Relaxed structures: P-6m2 WC(10-10) on P63/mcm Zr5Al3C(0001)

15 cells of WC(10-10) on 2 of Zr5Al3C(0001), with [0001] along [11-20]; the film is strained by −1.1% and −2.4% in the plane and +1.1% along its normal. The learned potential PET-MAD placed the film on the substrate, for up to three pairs of terminations. DFT then relaxed up to 6 Å on each side of the interface, with the rest of the substrate held and the rest of the film rigid, and the same atoms of each slab alone.

The interface (30 Al, 85 C, 75 W and 50 Zr atoms), relaxed in r2SCAN+rVV10:
240
Lattice="8.2969 0 0 0 14.3707 0 0 0 38.4" pbc="T T F"
Zr 4.165 2.409 6.707
Zr 8.28 4.783 6.707
Zr 0.016 9.594 6.707
Zr 4.131 11.969 6.707
C 4.15 7.183 7.734
C 0.002 14.368 7.734
Al 3.339 0.003 8.068
Zr 6.237 0.003 8.149
Al 6.629 2.89 8.102
Al 2.476 4.295 8.07
Zr 2.089 7.189 8.149
Al 7.487 7.188 8.068
Al 2.48 10.076 8.102
Al 6.624 11.48 8.07
Zr 1.031 1.785 8.153
Zr 5.181 5.398 8.151
Zr 5.179 8.97 8.153
Zr 1.033 12.583 8.151
C 4.15 7.182 9.27
C 0.001 14.367 9.27
Zr 4.141 2.394 9.433
Zr 0.005 4.798 9.431
Zr 8.289 9.579 9.433
Zr 4.153 11.983 9.431
Zr 1.872 0 10.845
Zr 7.364 1.618 10.848
Zr 3.216 5.566 10.846
Zr 6.02 7.186 10.845
Zr 3.215 8.804 10.848
Zr 7.364 12.751 10.846
Al 4.955 0.002 10.864
Al 1.67 2.898 10.864
Al 5.823 4.287 10.862
Al 0.807 7.188 10.864
Al 5.819 10.084 10.864
Al 1.674 11.472 10.862
C 0 0 12.232
Zr 4.149 2.395 12.232
Zr 0 4.79 12.232
C 4.149 7.185 12.232
Zr 0 9.58 12.232
Zr 4.149 11.976 12.232
Al 3.324 0 13.636
Zr 6.44 0 13.636
Zr 0.928 1.608 13.636
Al 6.635 2.879 13.636
Al 2.486 4.306 13.636
Zr 5.077 5.577 13.636
Zr 2.292 7.185 13.636
Al 7.473 7.185 13.636
Zr 5.077 8.793 13.636
Al 2.486 10.064 13.636
Al 6.635 11.492 13.636
Zr 0.928 12.763 13.636
C 0.003 0 15.032
C 4.147 7.186 15.047
Zr 4.122 2.408 15.104
Zr 0.013 4.794 15.101
Zr 0.013 9.578 15.1
Zr 4.122 11.964 15.104
Zr 1.891 0 16.339
Zr 7.345 1.637 16.375
Zr 3.192 5.542 16.355
Zr 6.045 7.186 16.375
Zr 3.193 8.83 16.355
Zr 7.345 12.734 16.375
Al 4.878 0 16.536
Al 5.849 4.23 16.481
Al 5.85 10.142 16.48
Al 1.686 2.954 16.556
Al 0.71 7.186 16.556
Al 1.685 11.418 16.555
C 0.047 0 17.75
C 4.144 7.186 17.8
Zr 8.211 4.719 18.307
Zr 8.21 9.653 18.307
Zr 4.109 2.528 18.378
Zr 4.109 11.845 18.377
Zr 2.289 7.186 18.94
Zr 6.45 0.001 18.951
Zr 0.967 1.618 19.046
Zr 5.108 5.524 18.962
Zr 5.108 8.849 18.962
Zr 0.967 12.753 19.046
Al 3.459 0.001 19.068
Al 6.636 2.794 19.201
Al 2.436 4.394 19.184
Al 7.588 7.186 19.159
Al 2.436 9.979 19.184
Al 6.635 11.579 19.201
C 2.462 2.849 20.674
C 5.21 2.874 20.69
C 8.033 2.885 20.709
C 7.985 5.761 20.678
C 7.985 8.612 20.678
C 2.462 11.524 20.675
C 5.21 11.5 20.691
C 8.033 11.489 20.709
C 2.36 0.001 20.771
C 5.238 0.001 20.836
C 8.024 0.001 20.781
C 2.503 5.781 20.765
C 2.503 8.592 20.764
C 5.233 5.748 21.051
C 5.233 8.625 21.051
W 3.842 1.442 21.536
W 1.073 4.327 21.541
W 1.073 10.047 21.54
W 3.842 12.932 21.536
W 6.629 1.431 21.592
W 3.857 4.285 21.6
W 6.627 4.316 21.574
W 1.084 7.187 21.612
W 3.857 10.088 21.6
W 6.627 10.058 21.574
W 6.629 12.943 21.592
W 1.086 1.451 21.701
W 3.856 7.187 21.674
W 6.604 7.187 21.651
W 1.086 12.922 21.701
C 2.488 1.44 23.299
C 5.229 1.442 23.266
C 7.984 1.437 23.319
C 2.466 4.309 23.268
C 5.235 4.3 23.291
C 8.001 4.316 23.26
C 2.46 7.187 23.299
C 7.997 7.187 23.298
C 2.466 10.065 23.268
C 5.235 10.074 23.291
C 8.001 10.058 23.26
C 2.488 12.934 23.299
C 5.229 12.932 23.266
C 7.984 12.936 23.319
C 5.232 7.187 23.351
W 3.856 0.002 24.134
W 6.609 0.002 24.142
W 1.086 2.883 24.142
W 3.853 2.872 24.135
W 6.615 2.878 24.14
W 1.084 5.745 24.133
W 6.617 5.743 24.147
W 1.084 8.629 24.133
W 6.617 8.63 24.147
W 1.086 11.49 24.142
W 3.853 11.502 24.135
W 6.615 11.496 24.139
W 1.087 0.001 24.163
W 3.847 5.741 24.151
W 3.847 8.633 24.151
C 2.467 0.002 25.827
C 5.233 0.002 25.827
C 7.999 0.002 25.827
C 2.467 2.876 25.827
C 5.233 2.876 25.827
C 7.999 2.876 25.827
C 2.467 5.75 25.827
C 5.233 5.75 25.827
C 7.999 5.75 25.827
C 2.467 8.624 25.827
C 5.233 8.624 25.827
C 7.999 8.624 25.827
C 2.467 11.498 25.827
C 5.233 11.498 25.827
C 7.999 11.498 25.827
W 1.085 1.439 26.68
W 3.851 1.439 26.68
W 6.616 1.439 26.68
W 1.085 4.313 26.68
W 3.851 4.313 26.68
W 6.616 4.313 26.68
W 1.085 7.187 26.68
W 3.851 7.187 26.68
W 6.616 7.187 26.68
W 1.085 10.061 26.68
W 3.851 10.061 26.68
W 6.616 10.061 26.68
W 1.085 12.935 26.68
W 3.851 12.935 26.68
W 6.616 12.935 26.68
C 2.464 1.439 28.371
C 5.229 1.439 28.371
C 7.995 1.439 28.371
C 2.464 4.313 28.371
C 5.229 4.313 28.371
C 7.995 4.313 28.371
C 2.464 7.187 28.371
C 5.229 7.187 28.371
C 7.995 7.187 28.371
C 2.464 10.061 28.371
C 5.229 10.061 28.371
C 7.995 10.061 28.371
C 2.464 12.935 28.371
C 5.229 12.935 28.371
C 7.995 12.935 28.371
W 1.083 0.002 29.236
W 3.849 0.002 29.236
W 6.615 0.002 29.236
W 1.083 2.876 29.236
W 3.849 2.876 29.236
W 6.615 2.876 29.236
W 1.083 5.75 29.236
W 3.849 5.75 29.236
W 6.615 5.75 29.236
W 1.083 8.624 29.236
W 3.849 8.624 29.236
W 6.615 8.624 29.236
W 1.083 11.498 29.236
W 3.849 11.498 29.236
W 6.615 11.498 29.236
C 2.464 0.001 30.942
C 5.23 0.001 30.942
C 7.995 0.001 30.942
C 2.464 2.875 30.942
C 5.23 2.875 30.942
C 7.995 2.875 30.942
C 2.464 5.749 30.942
C 5.23 5.749 30.942
C 7.995 5.749 30.942
C 2.464 8.623 30.942
C 5.23 8.623 30.942
C 7.995 8.623 30.942
C 2.464 11.497 30.942
C 5.23 11.497 30.942
C 7.995 11.497 30.942
W 1.083 1.438 31.701
W 3.848 1.438 31.701
W 6.614 1.438 31.701
W 1.083 4.312 31.701
W 3.848 4.312 31.701
W 6.614 4.312 31.701
W 1.083 7.186 31.701
W 3.848 7.186 31.701
W 6.614 7.186 31.701
W 1.083 10.061 31.701
W 3.848 10.061 31.701
W 6.614 10.061 31.701
W 1.083 12.935 31.701
W 3.848 12.935 31.701
W 6.614 12.935 31.701

The strained slab of P-6m2 WC(10-10) alone (75 C and 75 W atoms), relaxed in r2SCAN+rVV10:
150
Lattice="8.2969 0 0 0 14.3707 0 0 0 24" pbc="T T F"
C 2.458 0.006 6.601
C 5.224 0.006 6.601
C 7.99 0.006 6.601
C 2.458 2.88 6.601
C 5.224 2.88 6.601
C 7.99 2.88 6.601
C 2.459 5.754 6.601
C 5.224 5.754 6.601
C 7.99 5.754 6.601
C 2.459 8.629 6.601
C 5.224 8.629 6.601
C 7.99 8.629 6.601
C 2.458 11.503 6.601
C 5.224 11.503 6.601
C 7.99 11.503 6.601
W 1.076 1.443 7.249
W 3.841 1.443 7.249
W 6.607 1.443 7.249
W 1.076 4.317 7.249
W 3.841 4.317 7.249
W 6.607 4.317 7.249
W 1.076 7.192 7.249
W 3.841 7.192 7.249
W 6.607 7.192 7.249
W 1.076 10.066 7.249
W 3.841 10.066 7.249
W 6.607 10.066 7.249
W 1.076 12.94 7.249
W 3.841 12.94 7.249
W 6.607 12.94 7.249
C 2.459 1.443 8.965
C 5.224 1.443 8.965
C 7.99 1.443 8.965
C 2.459 4.317 8.965
C 5.224 4.317 8.965
C 7.99 4.317 8.965
C 2.459 7.192 8.965
C 5.224 7.192 8.965
C 7.99 7.192 8.965
C 2.459 10.066 8.965
C 5.224 10.066 8.965
C 7.99 10.066 8.965
C 2.459 12.94 8.965
C 5.224 12.94 8.965
C 7.99 12.94 8.965
W 1.076 0.006 9.812
W 3.841 0.006 9.812
W 6.607 0.006 9.812
W 1.076 2.88 9.812
W 3.841 2.88 9.812
W 6.607 2.88 9.812
W 1.076 5.755 9.812
W 3.841 5.754 9.812
W 6.607 5.754 9.812
W 1.076 8.629 9.812
W 3.841 8.629 9.812
W 6.607 8.629 9.812
W 1.076 11.503 9.812
W 3.841 11.503 9.812
W 6.607 11.503 9.812
C 2.458 0.006 11.498
C 5.224 0.006 11.498
C 7.99 0.006 11.498
C 2.458 2.881 11.498
C 5.224 2.881 11.498
C 7.99 2.881 11.498
C 2.458 5.755 11.498
C 5.224 5.755 11.498
C 7.99 5.755 11.498
C 2.458 8.629 11.498
C 5.224 8.629 11.498
C 7.99 8.629 11.498
C 2.458 11.503 11.498
C 5.224 11.503 11.498
C 7.99 11.503 11.498
W 1.076 1.444 12.351
W 3.842 1.444 12.351
W 6.607 1.444 12.351
W 1.076 4.318 12.351
W 3.842 4.318 12.351
W 6.607 4.318 12.351
W 1.076 7.192 12.351
W 3.842 7.192 12.351
W 6.607 7.192 12.351
W 1.076 10.066 12.351
W 3.842 10.066 12.351
W 6.607 10.066 12.351
W 1.076 12.94 12.351
W 3.842 12.94 12.351
W 6.607 12.94 12.351
C 2.455 1.444 14.041
C 5.22 1.444 14.041
C 7.986 1.444 14.041
C 2.455 4.318 14.041
C 5.22 4.318 14.041
C 7.986 4.318 14.041
C 2.455 7.192 14.041
C 5.22 7.192 14.041
C 7.986 7.192 14.041
C 2.455 10.066 14.041
C 5.22 10.066 14.041
C 7.986 10.066 14.041
C 2.455 12.94 14.041
C 5.22 12.94 14.041
C 7.986 12.94 14.041
W 1.074 0.007 14.906
W 3.84 0.007 14.906
W 6.606 0.007 14.906
W 1.074 2.881 14.906
W 3.84 2.881 14.906
W 6.606 2.881 14.906
W 1.074 5.755 14.906
W 3.84 5.755 14.906
W 6.606 5.755 14.906
W 1.074 8.629 14.906
W 3.84 8.629 14.906
W 6.606 8.629 14.906
W 1.074 11.503 14.906
W 3.84 11.503 14.906
W 6.606 11.503 14.906
C 2.455 0.006 16.613
C 5.221 0.006 16.613
C 7.986 0.006 16.613
C 2.455 2.88 16.613
C 5.221 2.88 16.613
C 7.986 2.88 16.613
C 2.455 5.754 16.613
C 5.221 5.754 16.613
C 7.986 5.754 16.613
C 2.455 8.628 16.613
C 5.221 8.628 16.613
C 7.986 8.628 16.613
C 2.455 11.502 16.613
C 5.221 11.502 16.613
C 7.986 11.502 16.613
W 1.074 1.443 17.372
W 3.839 1.443 17.372
W 6.605 1.443 17.372
W 1.074 4.317 17.372
W 3.839 4.317 17.372
W 6.605 4.317 17.372
W 1.074 7.191 17.372
W 3.839 7.191 17.372
W 6.605 7.191 17.372
W 1.074 10.066 17.372
W 3.839 10.066 17.372
W 6.605 10.066 17.372
W 1.074 12.94 17.372
W 3.839 12.94 17.372
W 6.605 12.94 17.372

The interface (30 Al, 85 C, 75 W and 50 Zr atoms), relaxed in r2SCAN+rVV10:
240
Lattice="8.2969 0 0 0 14.3707 0 0 0 38.4" pbc="T T F"
Al 3.305 -0.001 6.774
Al 6.644 2.865 6.786
Al 2.497 4.323 6.791
Al 7.454 7.184 6.774
Al 2.496 10.05 6.786
Al 6.645 11.509 6.791
Zr 6.385 0.004 6.907
Zr 0.958 1.658 6.907
Zr 5.105 5.537 6.908
Zr 2.237 7.189 6.907
Zr 5.106 8.844 6.907
Zr 0.957 12.722 6.908
Zr 4.149 2.39 7.941
Zr 0.002 4.794 7.945
Zr 0.001 9.575 7.941
Zr 4.15 11.979 7.945
C 0 0.001 8.05
C 4.149 7.187 8.05
Al 4.908 0.002 9.447
Al 1.698 2.941 9.442
Al 5.845 4.246 9.441
Al 0.759 7.187 9.447
Al 5.846 10.126 9.442
Al 1.696 11.431 9.441
Zr 1.857 0.001 9.574
Zr 7.371 1.609 9.578
Zr 3.224 5.58 9.579
Zr 6.006 7.187 9.574
Zr 3.223 8.794 9.578
Zr 7.372 12.765 9.579
C 0.003 0.001 10.936
Zr 4.15 2.397 10.949
Zr 8.296 4.788 10.947
C 4.151 7.187 10.936
Zr 0.002 9.582 10.949
Zr 4.147 11.973 10.947
Al 3.324 0 12.358
Zr 6.44 0 12.358
Zr 0.928 1.608 12.358
Al 6.635 2.879 12.358
Al 2.486 4.306 12.358
Zr 5.077 5.577 12.358
Zr 2.292 7.185 12.358
Al 7.473 7.185 12.358
Zr 5.077 8.793 12.358
Al 2.486 10.064 12.358
Al 6.635 11.492 12.358
Zr 0.928 12.763 12.358
C 0 0 13.762
Zr 4.149 2.395 13.762
Zr 0 4.79 13.762
C 4.149 7.185 13.762
Zr 0 9.58 13.762
Zr 4.149 11.976 13.762
Al 5.014 0.005 14.923
Al 0.868 7.194 14.991
Zr 7.4 1.577 15.159
Al 1.661 2.939 15.246
Al 5.775 4.213 15.192
Zr 3.241 5.614 15.19
Zr 3.228 8.765 15.161
Al 5.758 10.155 15.234
Al 1.661 11.449 15.243
Zr 7.396 12.803 15.156
Zr 1.805 0.006 15.287
Zr 5.927 7.188 15.319
Zr 4.065 2.012 16.537
Zr 8.263 5.047 16.46
Zr 8.245 9.35 16.471
Zr 4.067 12.399 16.555
C 8.282 0.01 16.738
C 4.064 7.175 16.751
Al 6.561 2.985 17.476
Al 6.578 11.429 17.507
Al 2.386 4.221 17.607
Al 2.402 10.195 17.567
Al 7.38 7.183 18.04
Zr 6.399 0.036 18.087
Zr 2.105 7.219 18.063
Zr 5.005 8.765 18.298
Zr 0.914 12.761 18.348
Zr 0.908 1.577 18.378
Zr 4.961 5.71 18.541
Al 3.327 0.036 18.632
Zr 4.241 2.692 19.036
Zr 4.243 11.783 19.039
Zr 8.145 4.565 19.152
Zr 8.172 9.766 19.162
C 3.692 7.57 19.618
C 7.93 14.289 19.724
C 1.001 14.276 20.433
C 1.01 2.802 20.567
C 6.569 5.638 20.57
C 6.594 8.56 20.581
C 1.012 11.38 20.601
C 6.664 14.274 20.602
C 6.507 2.789 20.7
C 1.044 5.645 20.72
C 1.049 8.54 20.698
C 3.819 8.53 20.667
C 6.518 11.386 20.732
C 3.833 14.223 20.671
C 3.843 5.58 20.786
C 3.808 2.76 21.022
C 3.8 11.395 21
W 2.418 1.327 21.435
W 7.965 7.093 21.419
W 5.218 1.316 21.526
W 7.957 1.389 21.476
W 2.405 4.217 21.498
W 5.2 4.225 21.548
W 2.43 7.071 21.48
W 5.21 7.078 21.452
W 5.203 9.941 21.501
W 2.386 9.955 21.495
W 2.414 12.834 21.46
W 7.955 12.784 21.483
W 7.934 4.199 21.645
W 5.214 12.844 21.557
W 7.933 9.968 21.66
C 1.041 1.339 23.149
C 6.579 7.084 23.147
C 3.806 1.318 23.204
C 6.584 1.337 23.192
C 1.055 4.206 23.229
C 3.802 4.207 23.226
C 1.036 7.082 23.173
C 3.811 7.081 23.173
C 3.802 9.946 23.199
C 1.058 9.954 23.233
C 6.548 9.952 23.25
C 1.037 12.827 23.162
C 3.803 12.838 23.215
C 6.587 12.83 23.208
C 6.555 4.212 23.251
W 2.424 2.761 24.044
W 2.425 5.648 24.046
W 2.426 8.511 24.041
W 5.186 8.511 24.045
W 2.425 11.396 24.045
W 2.42 14.268 24.033
W 7.96 14.269 24.036
W 5.186 2.762 24.066
W 7.958 2.762 24.066
W 5.187 5.654 24.053
W 7.953 5.657 24.059
W 7.954 8.504 24.061
W 5.184 11.395 24.064
W 7.957 11.402 24.07
W 5.192 14.268 24.058
C 1.041 2.77 25.737
C 3.806 2.77 25.737
C 6.572 2.77 25.737
C 1.041 5.644 25.737
C 3.806 5.644 25.737
C 6.572 5.644 25.737
C 1.041 8.518 25.737
C 3.806 8.518 25.737
C 6.572 8.518 25.737
C 1.041 11.392 25.737
C 3.806 11.392 25.737
C 6.572 11.392 25.737
C 1.041 14.266 25.737
C 3.806 14.266 25.737
C 6.572 14.266 25.737
W 2.424 1.333 26.59
W 5.19 1.333 26.59
W 7.955 1.333 26.59
W 2.424 4.207 26.59
W 5.19 4.207 26.59
W 7.955 4.207 26.59
W 2.424 7.081 26.59
W 5.19 7.081 26.59
W 7.955 7.081 26.59
W 2.424 9.955 26.59
W 5.19 9.955 26.59
W 7.955 9.955 26.59
W 2.424 12.829 26.59
W 5.19 12.829 26.59
W 7.955 12.829 26.59
C 1.037 1.333 28.281
C 3.803 1.333 28.281
C 6.568 1.333 28.281
C 1.037 4.207 28.281
C 3.803 4.207 28.281
C 6.568 4.207 28.281
C 1.037 7.081 28.281
C 3.803 7.081 28.281
C 6.568 7.081 28.281
C 1.037 9.955 28.281
C 3.803 9.955 28.281
C 6.568 9.955 28.281
C 1.037 12.829 28.281
C 3.803 12.829 28.281
C 6.568 12.829 28.281
W 2.422 2.77 29.146
W 5.188 2.77 29.146
W 7.954 2.77 29.146
W 2.422 5.644 29.146
W 5.188 5.644 29.146
W 7.954 5.644 29.146
W 2.422 8.518 29.146
W 5.188 8.518 29.146
W 7.954 8.518 29.146
W 2.422 11.392 29.146
W 5.188 11.392 29.146
W 7.954 11.392 29.146
W 2.422 14.267 29.146
W 5.188 14.267 29.146
W 7.954 14.267 29.146
C 1.037 2.769 30.852
C 3.803 2.769 30.852
C 6.569 2.769 30.852
C 1.037 5.643 30.852
C 3.803 5.643 30.852
C 6.569 5.643 30.852
C 1.037 8.517 30.852
C 3.803 8.517 30.852
C 6.569 8.517 30.852
C 1.037 11.391 30.852
C 3.803 11.391 30.852
C 6.569 11.391 30.852
C 1.037 14.266 30.852
C 3.803 14.266 30.852
C 6.569 14.266 30.852
W 2.421 1.332 31.611
W 5.187 1.332 31.611
W 7.953 1.332 31.611
W 2.421 4.207 31.611
W 5.187 4.207 31.611
W 7.953 4.207 31.611
W 2.421 7.081 31.611
W 5.187 7.081 31.611
W 7.953 7.081 31.611
W 2.421 9.955 31.611
W 5.187 9.955 31.611
W 7.953 9.955 31.611
W 2.421 12.829 31.611
W 5.187 12.829 31.611
W 7.953 12.829 31.611
